Relaxed structures from a DFT study of Mg on B's site at the coherent twin boundary on (111) in BP (F-43m); a rotation twin

They can include metastable forms, forms that only their symmetry keeps from distorting, and reference structures, such as a clean host or a free molecule. Many lattices were held, and may come from another functional. Learned potentials proposed many of the starting structures, and made any amorphous part.

A periodic cell with the fault and a point defect at one site (167 B, 1 Mg and 168 P atoms, charge -1), relaxed in r2SCAN:
336
Lattice="9.6139 -5.5506 0 0 11.1011 0 0 0 36.678" pbc="T T T"
P 4.806 -2.774 1.927
P 8.012 -2.775 1.927
P -0.001 0.001 1.93
P 3.204 0.001 1.93
P 6.409 0.001 1.93
P 1.602 2.776 1.93
P 4.806 2.776 1.93
P 8.01 2.776 1.927
P 0 5.551 1.927
P 3.204 5.551 1.93
P 6.408 5.551 1.927
P 1.602 8.327 1.927
B 6.409 -3.7 2.574
B 1.602 -0.924 2.582
B 4.806 -0.924 2.582
B 8.012 -0.925 2.58
B 0 1.851 2.582
B 3.204 1.851 2.583
B 6.408 1.851 2.582
B 1.602 4.626 2.582
B 4.806 4.626 2.582
B 8.01 4.626 2.58
B -0.001 7.402 2.574
B 3.204 7.402 2.58
P 6.409 -3.7 4.531
P 9.613 -3.7 4.543
P 1.601 -0.925 4.543
P 4.807 -0.925 4.543
P 8.012 -0.925 4.54
P 3.204 1.851 4.544
P 6.409 1.851 4.543
P 1.602 4.627 4.543
P 4.806 4.627 4.543
P 8.01 4.625 4.54
P -0.001 7.401 4.531
P 3.204 7.403 4.54
B 8.006 -4.623 5.187
B 6.41 -1.854 5.187
B 3.204 -1.849 5.195
B 1.601 0.926 5.196
B 4.806 0.926 5.196
B 8.016 0.927 5.187
B -0.001 3.701 5.195
B 3.204 3.702 5.196
B 6.409 3.701 5.195
B 9.612 3.697 5.187
B 1.598 6.48 5.187
B 4.81 6.48 5.187
P 6.414 -1.856 7.144
P 8.019 0.924 7.144
P 9.608 3.695 7.144
P 1.599 6.484 7.144
P 4.809 6.484 7.144
P 8.003 6.475 7.144
P 3.204 -1.849 7.156
P 1.597 0.923 7.157
P 4.811 0.923 7.157
P 0.001 3.7 7.156
P 3.204 3.706 7.157
P 6.408 3.7 7.156
B 4.81 -2.771 7.808
B 8.013 -2.779 7.808
B 3.204 -0.002 7.812
B 6.43 -0.011 7.783
B 1.6 2.777 7.812
B 4.809 2.777 7.811
B 8.009 2.771 7.808
B 9.593 5.539 7.783
B 0.005 5.552 7.808
B 3.204 5.575 7.783
B 6.404 5.552 7.808
B 1.599 8.33 7.808
P 4.811 -2.772 9.797
P 8.012 -2.78 9.797
P 3.205 -0.002 9.799
P 6.432 -0.013 9.753
P 1.601 2.776 9.799
P 4.809 2.776 9.799
P 8.012 2.771 9.797
P 9.591 5.538 9.753
P 0.005 5.553 9.797
P 3.205 5.577 9.753
P 6.405 5.553 9.797
P 1.599 8.329 9.797
B 1.559 0.9 10.404
B 4.85 0.9 10.404
B 3.205 3.751 10.404
B 3.205 -1.851 10.457
B 6.415 -1.853 10.455
B 8.017 0.922 10.455
B -0.001 3.701 10.457
B 6.41 3.701 10.457
B 9.608 3.698 10.455
B 1.603 6.482 10.455
B 4.807 6.482 10.455
B 8.006 6.472 10.455
P 1.363 0.787 12.322
P 5.047 0.787 12.322
P 3.205 3.978 12.321
P 6.434 -1.884 12.429
P 3.205 -1.848 12.422
P 8.054 0.921 12.429
P 0.002 3.699 12.422
P 6.408 3.699 12.422
P 9.59 3.666 12.429
P 1.586 6.514 12.429
P 4.825 6.514 12.429
P 7.97 6.471 12.429
B 6.41 -3.7 13.076
B 9.545 -3.71 13.072
B 4.851 -0.98 13.072
B 8.018 -0.928 13.077
B 6.479 1.84 13.072
Mg 3.206 1.85 13.109
B 8.007 4.622 13.077
B 1.577 4.69 13.072
B 4.834 4.69 13.072
B 0 7.401 13.076
B 3.205 7.407 13.077
B 1.56 10.121 13.072
P 6.41 -3.701 15.047
P 9.613 -3.703 15.048
P 4.811 -0.926 15.048
P 8.016 -0.928 15.046
P 6.412 1.848 15.048
P 1.604 4.628 15.048
P 4.807 4.628 15.048
P 8.009 4.623 15.046
P 0.001 7.4 15.047
P 3.206 7.405 15.046
P 1.601 10.175 15.048
P 3.206 1.85 15.378
B 4.809 -2.775 15.707
B 8.013 -2.777 15.707
B 6.413 -0.002 15.703
B 8.012 2.774 15.707
B 9.612 5.548 15.703
B 0.002 5.55 15.707
B 3.206 5.553 15.703
B 6.409 5.55 15.707
B 1.602 8.327 15.707
B 3.206 -0.041 15.774
B 1.569 2.795 15.774
B 4.842 2.795 15.774
P 8.011 -2.773 17.675
P 0 -0.001 17.67
P 3.206 -0.039 17.711
P 6.411 -0.001 17.669
P 9.612 0 17.675
P 1.57 2.794 17.711
P 4.842 2.794 17.711
P 8.014 2.777 17.675
P 3.206 5.551 17.669
P 6.413 5.55 17.675
P 1.605 8.323 17.675
P 4.807 8.323 17.675
B 8.014 -4.624 18.327
B 6.409 -1.851 18.327
B 1.6 0.922 18.333
B 4.812 0.922 18.333
B 8.012 0.926 18.327
B 3.206 3.704 18.333
B 1.603 6.474 18.327
B 4.809 6.474 18.327
B 0.003 9.25 18.327
B 9.597 -1.84 18.362
B 6.429 3.71 18.362
B 3.206 9.229 18.362
P 8.014 -4.626 20.291
P 6.409 -1.85 20.291
P 9.604 -1.844 20.309
P 1.602 0.923 20.293
P 4.81 0.923 20.292
P 8.012 0.925 20.291
P 3.206 3.702 20.292
P 6.422 3.706 20.309
P 1.604 6.474 20.291
P 4.808 6.474 20.291
P 3.206 9.237 20.309
P 0.003 9.251 20.291
B 6.411 -3.701 20.945
B 4.808 -0.928 20.95
B 3.206 1.849 20.944
B 0 1.851 20.95
B 6.412 1.851 20.95
B 1.602 4.626 20.95
B 4.81 4.626 20.95
B 0.001 7.4 20.945
B 1.604 10.173 20.95
B 8.006 -0.922 20.957
B 8.02 4.629 20.957
B 3.206 7.392 20.957
P 6.411 -3.701 22.905
P 1.603 -0.926 22.908
P 4.809 -0.926 22.908
P 8.008 -0.923 22.912
P 0.001 1.849 22.908
P 3.206 1.849 22.905
P 6.411 1.849 22.908
P 1.604 4.625 22.908
P 4.808 4.625 22.908
P 8.017 4.627 22.912
P 0.001 7.4 22.905
P 3.206 7.395 22.912
B 8.012 -2.776 23.561
B 0.003 0 23.566
B 3.206 -0.001 23.56
B 6.409 0 23.566
B 1.603 2.774 23.56
B 4.808 2.774 23.56
B 8.014 2.775 23.562
B 3.206 5.547 23.566
B 0 5.55 23.561
B 6.411 5.55 23.562
B 1.604 8.324 23.562
B 4.808 8.324 23.561
P 4.808 -2.777 25.519
P 8.012 -2.776 25.519
P 0.002 0 25.522
P 3.206 -0.001 25.519
P 6.409 0 25.522
P 1.604 2.774 25.519
P 4.808 2.774 25.519
P 8.013 2.774 25.519
P 3.206 5.548 25.522
P 0.001 5.55 25.519
P 6.411 5.55 25.519
P 1.603 8.325 25.519
B 8.013 -4.626 26.175
B 3.206 -1.851 26.174
B 6.41 -1.851 26.175
B 1.604 0.924 26.175
B 4.808 0.924 26.175
B 8.013 0.924 26.175
B 0.001 3.699 26.174
B 3.206 3.699 26.175
B 6.41 3.699 26.174
B 1.603 6.474 26.175
B 4.808 6.474 26.175
B 0.001 9.25 26.175
P 8.012 -4.626 28.157
P 3.206 -1.851 28.157
P 6.41 -1.851 28.157
P 1.604 0.924 28.157
P 4.808 0.924 28.157
P 8.013 0.924 28.157
P 0.001 3.699 28.157
P 3.206 3.699 28.157
P 6.41 3.699 28.157
P 1.603 6.475 28.157
P 4.808 6.475 28.157
P 0.001 9.25 28.157
B 4.808 -2.776 28.815
B 8.013 -2.776 28.815
B 0.001 -0.001 28.815
B 3.206 -0.001 28.816
B 6.41 -0.001 28.815
B 1.603 2.774 28.816
B 4.808 2.774 28.816
B 8.013 2.774 28.816
B 0.001 5.549 28.815
B 3.206 5.549 28.815
B 6.41 5.549 28.816
B 1.604 8.325 28.815
P 4.808 -2.776 30.772
P 8.012 -2.776 30.772
P 0.001 -0.001 30.771
P 3.205 -0.001 30.772
P 6.41 -0.001 30.771
P 1.603 2.775 30.772
P 4.808 2.775 30.772
P 8.012 2.774 30.772
P 0.001 5.55 30.772
P 3.205 5.55 30.771
P 6.41 5.55 30.772
P 1.603 8.325 30.772
B 6.41 -3.701 31.424
B 1.603 -0.926 31.424
B 4.808 -0.926 31.424
B 8.012 -0.926 31.424
B 0.001 1.849 31.424
B 3.206 1.849 31.424
B 6.41 1.849 31.424
B 1.603 4.625 31.424
B 4.808 4.625 31.424
B 8.012 4.625 31.424
B 0.001 7.4 31.424
B 3.206 7.4 31.424
P 6.41 -3.701 33.383
P 1.603 -0.925 33.383
P 4.807 -0.925 33.383
P 8.012 -0.925 33.383
P 0 1.85 33.383
P 3.205 1.85 33.383
P 6.409 1.85 33.383
P 1.603 4.625 33.383
P 4.807 4.625 33.383
P 8.012 4.625 33.383
P 0 7.4 33.383
P 3.205 7.4 33.383
B 8.012 -4.626 34.036
B 3.205 -1.85 34.035
B 6.41 -1.85 34.035
B 1.603 0.925 34.036
B 4.807 0.925 34.036
B 8.012 0.925 34.035
B 0.001 3.7 34.035
B 3.205 3.7 34.036
B 6.409 3.7 34.035
B 1.603 6.475 34.036
B 4.807 6.475 34.035
B 0 9.251 34.035
P 8.011 -4.625 35.995
P 3.204 -1.849 35.994
P 6.409 -1.85 35.995
P 1.602 0.925 35.996
P 4.807 0.925 35.996
P 8.011 0.925 35.995
P 0 3.7 35.994
P 3.204 3.701 35.996
P 6.409 3.7 35.994
P 1.602 6.476 35.995
P 4.806 6.476 35.995
P 0 9.251 35.995
B 4.806 -2.774 36.646
B 8.012 -2.775 36.646
B 0 0 36.648
B 3.204 0 36.648
B 6.409 0 36.648
B 1.602 2.776 36.648
B 4.807 2.776 36.648
B 8.011 2.776 36.646
B 0 5.55 36.646
B 3.204 5.551 36.648
B 6.409 5.55 36.646
B 1.603 8.327 36.646

A periodic cell with the fault and a point defect at one site (167 B, 1 Mg and 168 P atoms, charge -1), relaxed in r2SCAN:
336
Lattice="9.6139 -5.5506 0 0 11.1011 0 0 0 36.678" pbc="T T T"
P 4.808 -2.776 1.933
P 8.012 -2.776 1.933
P 0 -0.001 1.934
P 3.205 -0.001 1.933
P 6.41 -0.001 1.933
P 1.602 2.774 1.933
P 4.807 2.774 1.933
P 8.012 2.775 1.933
P 3.205 5.55 1.933
P 6.41 5.549 1.933
P 0 5.55 1.933
P 1.603 8.325 1.933
B 6.41 -3.702 2.585
B 1.603 -0.926 2.586
B 4.807 -0.926 2.584
B 8.012 -0.926 2.584
B 0 1.849 2.586
B 3.205 1.849 2.585
B 6.409 1.849 2.584
B 1.602 4.625 2.584
B 4.807 4.624 2.584
B 8.012 4.625 2.586
B 0 7.4 2.585
B 3.206 7.4 2.584
P 6.41 -3.702 4.545
P 1.603 -0.926 4.546
P 4.808 -0.927 4.543
P 8.012 -0.926 4.544
P 0 1.849 4.546
P 3.204 1.849 4.545
P 6.409 1.849 4.543
P 1.602 4.625 4.544
P 4.807 4.623 4.544
P 8.012 4.624 4.546
P 0 7.4 4.545
P 3.206 7.4 4.543
B 8.012 -4.627 5.198
B 3.206 -1.852 5.197
B 6.411 -1.851 5.195
B 1.602 0.924 5.198
B 4.807 0.922 5.195
B 8.011 0.925 5.195
B 0 3.7 5.197
B 3.204 3.7 5.195
B 6.409 3.699 5.197
B 1.604 6.475 5.195
B 4.807 6.473 5.195
B 0 9.25 5.198
P 6.412 -1.851 7.153
P 1.602 0.923 7.158
P 4.806 0.921 7.153
P 8.01 0.925 7.153
P 0 3.702 7.156
P 3.203 3.699 7.153
P 6.407 3.698 7.156
P 1.604 6.476 7.153
P 4.808 6.472 7.153
P 8.012 6.474 7.158
P 0 9.25 7.158
P 3.207 9.248 7.156
B 4.814 -2.781 7.801
B 8.012 -2.776 7.808
B 3.206 -0.002 7.808
B 6.41 -0.001 7.81
B 1.603 2.775 7.808
B 4.8 2.77 7.801
B 8.011 2.774 7.808
B 3.205 5.549 7.81
B 6.409 5.549 7.808
B 0 5.557 7.801
B 1.604 8.324 7.808
B 0 11.1 7.814
P 4.819 -2.783 9.78
P 8.014 -2.772 9.792
P 0 -0.001 9.801
P 3.208 -0.005 9.792
P 6.41 -0.001 9.796
P 1.6 2.778 9.793
P 4.795 2.767 9.78
P 8.007 2.774 9.793
P 3.205 5.549 9.796
P 6.407 5.545 9.793
P 0 5.563 9.78
P 1.608 8.325 9.792
B 3.227 -1.864 10.427
B 0 3.725 10.427
B 6.387 3.687 10.427
B 8.009 -4.625 10.455
B 6.412 -1.852 10.452
B 1.605 0.925 10.455
B 4.805 0.922 10.452
B 8.011 0.927 10.452
B 3.202 3.699 10.452
B 1.603 6.477 10.452
B 4.809 6.472 10.452
B 0 9.247 10.455
P 8.01 -4.625 12.417
P 3.226 -1.863 12.372
P 6.413 -1.85 12.416
P 1.605 0.926 12.417
P 4.806 0.921 12.416
P 8.01 0.927 12.416
P 0 3.725 12.372
P 3.202 3.7 12.416
P 6.388 3.687 12.372
P 1.605 6.478 12.416
P 4.808 6.472 12.416
P 0 9.248 12.417
B 1.646 -0.951 13.015
B 0 1.9 13.015
B 7.969 4.6 13.015
B 6.409 -3.701 13.072
B 4.812 -0.929 13.069
B 8.012 -0.92 13.069
B 3.205 1.85 13.072
B 6.404 1.847 13.069
B 1.602 4.631 13.069
B 4.802 4.622 13.069
B 0 7.4 13.072
B 3.21 7.397 13.069
P 1.845 -1.065 14.935
P 0 2.129 14.935
P 7.77 4.486 14.935
P 6.411 -3.701 15.04
P 4.849 -0.929 15.045
P 7.994 -0.887 15.046
P 3.203 1.849 15.04
P 6.386 1.816 15.045
P 4.766 4.622 15.046
P 1.62 4.663 15.045
P 0 7.403 15.04
P 3.229 7.366 15.046
B 4.812 -2.778 15.693
B 7.986 -2.711 15.689
Mg 0 0 15.717
B 3.274 -0.01 15.689
B 6.409 0 15.693
B 7.969 2.72 15.689
B 1.629 2.84 15.689
B 4.802 2.772 15.693
B 6.341 5.541 15.689
B 0 5.557 15.693
B 3.205 5.55 15.693
B 1.645 8.271 15.689
P 4.811 -2.777 17.663
P 8.013 -2.773 17.665
P 3.206 -0.001 17.665
P 6.41 0 17.664
P 1.602 2.778 17.665
P 4.804 2.774 17.663
P 8.01 2.775 17.665
P 6.408 5.549 17.665
P 0.001 5.555 17.663
P 3.205 5.551 17.664
P 1.605 8.326 17.665
P 0.001 0 17.988
B 3.208 -1.851 18.32
B 6.411 -1.85 18.324
B 4.807 0.924 18.324
B 8.011 0.927 18.324
B 0 3.704 18.32
B 3.204 3.701 18.324
B 6.407 3.699 18.32
B 1.604 6.477 18.324
B 4.808 6.475 18.324
B 7.979 -4.606 18.39
B 1.636 0.945 18.39
B 0 9.213 18.39
P 7.98 -4.606 20.328
P 3.206 -1.85 20.286
P 6.407 -1.849 20.292
P 1.636 0.945 20.328
P 4.809 0.928 20.292
P 8.014 0.923 20.292
P 0.001 3.702 20.286
P 3.208 3.701 20.292
P 6.409 3.701 20.286
P 1.602 6.474 20.292
P 4.806 6.479 20.292
P 0.001 9.214 20.328
B 4.807 -0.923 20.944
B 8.011 -0.926 20.944
B 6.412 1.851 20.944
B 1.604 4.625 20.944
B 4.808 4.628 20.944
B 3.203 7.401 20.944
B 6.392 -3.689 20.978
B 1.606 -0.926 20.95
B 0.001 1.855 20.95
B 3.223 1.861 20.978
B 8.009 4.624 20.95
B 0.001 7.381 20.978
P 6.399 -3.693 22.925
P 1.605 -0.926 22.909
P 4.807 -0.924 22.907
P 8.012 -0.926 22.907
P 0.001 1.854 22.909
P 3.217 1.858 22.925
P 6.411 1.852 22.907
P 1.603 4.625 22.908
P 4.809 4.627 22.907
P 8.01 4.625 22.909
P 0.001 7.388 22.925
P 3.204 7.402 22.907
B 4.801 -2.771 23.573
B 8.01 -2.774 23.566
B 0.001 0.001 23.561
B 3.207 0.002 23.566
B 6.41 0.001 23.561
B 1.605 2.777 23.566
B 4.815 2.78 23.573
B 8.013 2.774 23.566
B 0.001 5.543 23.573
B 3.205 5.551 23.561
B 6.408 5.553 23.566
B 1.603 8.324 23.566
P 4.803 -2.772 25.527
P 8.012 -2.774 25.524
P 0.001 0.001 25.52
P 3.206 0.001 25.523
P 6.41 0.001 25.521
P 1.604 2.777 25.524
P 4.812 2.779 25.527
P 8.012 2.775 25.524
P 0.001 5.546 25.527
P 3.206 5.551 25.521
P 6.409 5.551 25.523
P 1.604 8.326 25.524
B 8.012 -4.625 26.177
B 3.204 -1.848 26.182
B 6.409 -1.849 26.178
B 1.603 0.926 26.177
B 4.809 0.926 26.178
B 8.013 0.924 26.178
B 0.001 3.699 26.182
B 3.207 3.701 26.178
B 6.412 3.702 26.182
B 1.603 6.475 26.178
B 4.807 6.477 26.178
B 0.001 9.251 26.177
P 8.012 -4.625 28.16
P 3.204 -1.849 28.163
P 6.41 -1.85 28.161
P 1.603 0.925 28.16
P 4.808 0.926 28.161
P 8.012 0.925 28.161
P 0.001 3.7 28.163
P 3.206 3.701 28.161
P 6.411 3.701 28.163
P 1.603 6.476 28.161
P 4.807 6.476 28.161
P 0.001 9.251 28.16
B 4.807 -2.775 28.82
B 8.012 -2.775 28.82
B 0.001 0 28.819
B 3.205 0.001 28.82
B 6.41 0 28.82
B 1.604 2.775 28.82
B 4.808 2.776 28.82
B 8.013 2.775 28.82
B 0.001 5.551 28.82
B 3.205 5.551 28.82
B 6.41 5.551 28.82
B 1.603 8.326 28.82
P 4.808 -2.775 30.776
P 8.012 -2.775 30.776
P 0.001 0 30.775
P 3.205 0.001 30.776
P 6.41 0 30.775
P 1.603 2.775 30.776
P 4.808 2.775 30.776
P 8.013 2.775 30.776
P 0.001 5.551 30.776
P 3.205 5.551 30.776
P 6.41 5.551 30.776
P 1.603 8.326 30.776
B 6.41 -3.7 31.429
B 1.603 -0.925 31.428
B 4.808 -0.925 31.428
B 8.012 -0.925 31.428
B 0.001 1.85 31.428
B 3.206 1.85 31.429
B 6.41 1.85 31.428
B 1.603 4.626 31.428
B 4.808 4.626 31.428
B 8.012 4.626 31.428
B 0.001 7.401 31.429
B 3.205 7.401 31.428
P 6.41 -3.7 33.387
P 1.603 -0.925 33.387
P 4.807 -0.925 33.387
P 8.012 -0.925 33.387
P 0 1.85 33.387
P 3.205 1.85 33.387
P 6.41 1.85 33.387
P 1.603 4.625 33.387
P 4.807 4.625 33.387
P 8.012 4.625 33.387
P 0.001 7.401 33.387
P 3.205 7.401 33.387
B 8.012 -4.626 34.04
B 3.205 -1.85 34.04
B 6.41 -1.85 34.04
B 1.603 0.925 34.04
B 4.807 0.925 34.04
B 8.012 0.925 34.04
B 0.001 3.7 34.04
B 3.205 3.7 34.04
B 6.41 3.7 34.04
B 1.603 6.476 34.04
B 4.808 6.476 34.04
B 0.001 9.251 34.04
P 8.012 -4.626 35.999
P 3.205 -1.851 35.999
P 6.41 -1.851 35.999
P 1.603 0.925 35.999
P 4.807 0.924 35.999
P 8.012 0.925 35.999
P 0 3.7 35.999
P 3.205 3.7 35.999
P 6.41 3.7 35.999
P 1.603 6.475 35.999
P 4.807 6.475 35.999
P 0 9.251 35.999
B 4.808 -2.776 36.651
B 8.012 -2.776 36.652
B 0 0 36.652
B 3.205 -0.001 36.652
B 6.41 0 36.651
B 1.603 2.775 36.652
B 4.807 2.775 36.651
B 8.012 2.775 36.652
B 6.41 5.55 36.652
B 0.001 5.55 36.651
B 3.205 5.55 36.651
B 1.603 8.326 36.652

A periodic cell with the fault and a point defect at one site (167 B, 1 Mg and 168 P atoms, charge -1), relaxed in r2SCAN:
336
Lattice="9.6139 -5.5506 0 0 11.1011 0 0 0 36.678" pbc="T T T"
P 4.803 -2.772 1.94
P 8.008 -2.774 1.942
P 3.205 0.003 1.942
P 6.409 0.001 1.941
P 1.604 2.776 1.942
P 4.81 2.778 1.94
P 8.012 2.774 1.942
P -0.001 5.547 1.94
P 3.204 5.551 1.941
P 6.407 5.553 1.942
P 1.601 8.324 1.942
P -0.001 0.001 2.265
B 6.406 -3.698 2.597
B 4.806 -0.923 2.601
B 8.01 -0.926 2.601
B 3.207 1.853 2.598
B 6.41 1.851 2.601
B 1.603 4.625 2.601
B 4.807 4.628 2.601
B -0.001 7.398 2.597
B 3.202 7.401 2.601
B 1.635 -0.943 2.668
B -0.001 1.889 2.667
B 7.978 4.607 2.668
P 6.408 -3.699 4.564
P 1.634 -0.943 4.605
P 4.808 -0.927 4.569
P 8.012 -0.922 4.569
P -0.001 1.889 4.605
P 3.205 1.851 4.564
P 6.406 1.851 4.569
P 1.601 4.629 4.569
P 4.805 4.624 4.569
P 7.978 4.608 4.605
P -0.001 7.401 4.564
P 3.207 7.401 4.569
B 8.007 -4.623 5.227
B 6.41 -1.849 5.221
B 1.605 0.928 5.227
B 4.806 0.924 5.221
B 8.01 0.927 5.221
B 3.202 3.702 5.221
B 1.603 6.478 5.221
B 4.807 6.475 5.221
B -0.001 9.248 5.227
B 3.222 -1.86 5.255
B -0.001 3.722 5.254
B 6.391 3.691 5.255
P 8.008 -4.623 7.185
P 3.216 -1.856 7.2
P 6.41 -1.85 7.184
P 1.604 0.927 7.186
P 4.805 0.925 7.184
P 8.011 0.927 7.184
P -0.001 3.715 7.2
P 3.203 3.701 7.184
P 6.397 3.694 7.2
P 1.602 6.478 7.184
P 4.807 6.476 7.184
P -0.001 9.249 7.186
B 8.012 -2.772 7.843
B -0.001 0.001 7.838
B 3.206 -0.001 7.843
B 6.409 0.001 7.839
B 1.601 2.779 7.843
B 8.008 2.775 7.843
B 6.407 5.55 7.843
B 3.204 5.551 7.839
B 1.604 8.326 7.843
B 4.813 -2.778 7.85
B 4.799 2.772 7.85
B -0.001 5.559 7.85
P 4.81 -2.777 9.829
P 8.011 -2.773 9.825
P -0.001 0.001 9.822
P 3.205 0.001 9.826
P 6.409 0.001 9.823
P 1.602 2.777 9.825
P 4.803 2.774 9.829
P 8.01 2.776 9.825
P -0.001 5.556 9.829
P 3.204 5.552 9.824
P 6.408 5.551 9.825
P 1.602 8.326 9.826
B 8.011 -4.625 10.483
B 3.205 -1.85 10.484
B 6.41 -1.849 10.486
B 1.602 0.926 10.483
B 4.806 0.925 10.486
B 8.01 0.927 10.486
B -0.001 3.703 10.484
B 3.203 3.702 10.486
B 6.407 3.7 10.484
B 1.603 6.477 10.486
B 4.806 6.475 10.486
B -0.001 9.252 10.483
P 8.011 -4.625 12.439
P 3.205 -1.85 12.44
P 6.41 -1.849 12.441
P 1.602 0.926 12.439
P 4.807 0.925 12.441
P 8.011 0.926 12.441
P 0 3.702 12.44
P 3.204 3.702 12.441
P 6.409 3.701 12.44
P 1.603 6.477 12.441
P 4.806 6.476 12.441
P 0 9.252 12.439
B 6.409 -3.7 13.093
B 1.602 -0.924 13.093
B 4.807 -0.925 13.094
B 8.011 -0.924 13.094
B 0 1.851 13.093
B 3.204 1.851 13.093
B 6.409 1.851 13.094
B 1.602 4.626 13.094
B 4.807 4.626 13.094
B 8.011 4.626 13.093
B 0 7.402 13.093
B 3.205 7.402 13.094
P 6.409 -3.7 15.052
P 1.602 -0.925 15.051
P 4.807 -0.925 15.052
P 8.012 -0.925 15.052
P 0 1.851 15.051
P 3.205 1.851 15.052
P 6.409 1.851 15.052
P 1.602 4.626 15.052
P 4.807 4.626 15.052
P 8.012 4.626 15.051
P 0 7.401 15.052
P 3.205 7.401 15.052
B 4.807 -2.775 15.705
B 8.012 -2.775 15.705
B 0 0 15.704
B 3.204 0 15.705
B 6.409 0 15.705
B 1.602 2.776 15.705
B 4.807 2.775 15.705
B 8.012 2.776 15.705
B 0 5.551 15.705
B 3.205 5.551 15.705
B 6.409 5.551 15.705
B 1.602 8.326 15.705
P 4.807 -2.775 17.664
P 8.012 -2.775 17.664
P 0 0 17.663
P 3.205 0 17.664
P 6.41 0 17.664
P 1.603 2.775 17.664
P 4.807 2.775 17.664
P 8.012 2.776 17.664
P 0 5.551 17.664
P 3.205 5.551 17.664
P 6.41 5.551 17.664
P 1.602 8.326 17.664
B 8.012 -4.625 18.317
B 3.205 -1.85 18.317
B 6.409 -1.85 18.317
B 1.602 0.925 18.317
B 4.807 0.925 18.317
B 8.012 0.925 18.317
B 0 3.7 18.317
B 3.205 3.701 18.317
B 6.409 3.701 18.317
B 1.603 6.476 18.317
B 4.807 6.476 18.317
B 0 9.251 18.317
P 8.012 -4.626 20.276
P 3.205 -1.85 20.276
P 6.41 -1.85 20.276
P 1.603 0.925 20.276
P 4.808 0.925 20.276
P 8.012 0.925 20.276
P 0 3.7 20.276
P 3.205 3.7 20.276
P 6.41 3.7 20.276
P 1.603 6.475 20.276
P 4.807 6.476 20.276
P 0.001 9.251 20.276
B 6.41 -3.7 20.928
B 1.603 -0.925 20.928
B 4.807 -0.925 20.928
B 8.012 -0.925 20.928
B 0 1.85 20.929
B 3.205 1.85 20.928
B 6.41 1.85 20.928
B 1.603 4.625 20.928
B 4.807 4.625 20.928
B 8.012 4.625 20.928
B 0 7.401 20.928
B 3.205 7.401 20.928
P 6.41 -3.7 22.887
P 1.603 -0.925 22.888
P 4.807 -0.925 22.888
P 8.012 -0.925 22.888
P 0.001 1.85 22.888
P 3.205 1.85 22.887
P 6.41 1.85 22.888
P 1.603 4.625 22.888
P 4.808 4.625 22.888
P 8.012 4.625 22.888
P 0.001 7.4 22.886
P 3.205 7.401 22.888
B 4.808 -2.776 23.539
B 8.012 -2.776 23.539
B 0.001 0 23.541
B 3.205 0 23.539
B 6.41 0 23.539
B 1.603 2.775 23.539
B 4.807 2.775 23.539
B 8.013 2.775 23.539
B 0.001 5.55 23.539
B 3.205 5.55 23.539
B 6.41 5.551 23.539
B 1.602 8.325 23.539
P 4.807 -2.775 25.498
P 8.012 -2.776 25.497
P 0.001 0 25.5
P 3.205 0.001 25.497
P 6.41 0 25.498
P 1.603 2.775 25.497
P 4.808 2.775 25.498
P 8.013 2.775 25.497
P 0.001 5.55 25.498
P 3.205 5.55 25.498
P 6.41 5.551 25.497
P 1.602 8.326 25.497
B 3.203 -1.849 26.148
B 0 3.698 26.148
B 6.411 3.701 26.148
B 8.012 -4.626 26.153
B 6.41 -1.85 26.151
B 1.603 0.925 26.153
B 4.808 0.925 26.151
B 8.012 0.925 26.151
B 3.205 3.701 26.151
B 1.603 6.475 26.151
B 4.807 6.475 26.151
B 0 9.251 26.153
P 8.012 -4.625 28.137
P 3.201 -1.848 28.128
P 6.407 -1.849 28.135
P 1.602 0.925 28.137
P 4.808 0.926 28.135
P 8.012 0.923 28.135
P 0 3.696 28.128
P 3.206 3.701 28.135
P 6.413 3.702 28.128
P 1.602 6.474 28.135
P 4.806 6.477 28.135
P 0 9.251 28.137
B 4.799 -2.771 28.784
B 8.011 -2.775 28.791
B 0 0 28.797
B 3.205 0 28.791
B 6.409 0 28.794
B 1.603 2.776 28.791
B 4.815 2.78 28.784
B 8.011 2.775 28.791
B 0 5.542 28.784
B 3.205 5.551 28.794
B 6.409 5.551 28.791
B 1.603 8.325 28.791
P 4.795 -2.768 30.737
P 8.007 -2.775 30.749
P 3.206 0.004 30.749
P 1.606 2.776 30.749
P 4.818 2.782 30.737
P 8.013 2.772 30.749
P 0 5.537 30.737
P 6.407 5.554 30.749
P 1.6 8.322 30.749
P 0 0 30.758
P 6.409 0 30.755
P 3.204 5.551 30.755
B 6.387 -3.688 31.377
B 1.604 -0.926 31.407
B 4.804 -0.923 31.404
B 8.011 -0.928 31.404
B 0 1.853 31.407
B 3.226 1.863 31.377
B 6.412 1.851 31.404
B 1.603 4.623 31.405
B 4.809 4.628 31.404
B 8.009 4.624 31.407
B 0 7.376 31.377
B 3.202 7.402 31.404
P 6.387 -3.687 33.326
P 3.226 1.863 33.326
P -0.001 7.376 33.326
P 1.604 -0.926 33.371
P 4.805 -0.922 33.371
P 8.009 -0.927 33.371
P -0.001 1.853 33.371
P 6.412 1.85 33.371
P 1.604 4.623 33.371
P 4.808 4.629 33.371
P 8.009 4.625 33.371
P 3.201 7.401 33.371
B 7.968 -4.6 33.969
B 3.205 -1.85 34.027
B 6.403 -1.847 34.023
B 4.811 0.929 34.024
B 8.011 0.92 34.023
B 1.645 0.951 33.969
B 0 3.701 34.027
B 3.21 3.704 34.023
B 6.408 3.701 34.027
B 1.601 6.47 34.023
B 4.801 6.479 34.024
B -0.001 9.201 33.97
P 7.769 -4.485 35.889
P 1.844 1.065 35.889
P -0.001 8.972 35.889
P 3.202 -1.849 35.995
P 6.384 -1.816 36
P 4.848 0.93 36
P 7.993 0.888 36
P -0.001 3.699 35.995
P 3.228 3.735 36
P 6.41 3.702 35.995
P 1.619 6.439 36
P 4.765 6.48 36
B 4.801 -2.772 36.649
B 7.968 -2.72 36.644
B 3.273 0.01 36.644
B 6.409 0.001 36.647
B 7.985 2.712 36.644
B 1.645 2.831 36.644
B 4.812 2.779 36.649
B -0.001 5.545 36.649
B 3.204 5.551 36.647
B 6.34 5.561 36.644
B 1.628 8.262 36.644
Mg -0.001 0.001 36.673
